Relaxed surfaces of BeTe (F-43m)

Miller indices refer to the conventional cell with roughly a = 5.6 Å. A slab's termination, or an adsorbate's site, needn't be the most stable one. Unless it was free, the lattice is the bulk crystal's, which may come from another functional.

A (110) slab with NH3 added as an adsorbate (Be10H3NTe10), relaxed in r2SCAN+rVV10 with the first 12 atoms held:
24
Lattice="3.9862 5.6374 0 -3.9862 5.6374 0 0 0 22.2325" pbc="T T F"
Te -1.993 7.055 5.725
Te 1.993 7.055 5.725
Be 0 0.295 6.344
Be 0 5.932 6.344
Be -1.993 8.345 7.814
Be 1.993 8.345 7.814
Te 0 4.122 7.875
Te 0 9.759 7.875
Be 0 5.545 9.866
Te -1.993 6.968 9.866
Te 1.993 6.968 9.866
Be 0 11.182 9.866
Te -0.002 4.14 11.837
Be -2.009 8.345 11.905
Be 2.004 8.345 11.905
Te -0.002 9.761 11.871
Be 0 0.308 13.406
Be -0.002 5.582 13.81
Te -1.983 7.042 13.996
Te 1.98 7.042 13.993
H -0.818 3.852 15.107
H 0.807 3.851 15.114
N -0.005 4.474 15.141
H -0.009 4.938 16.045
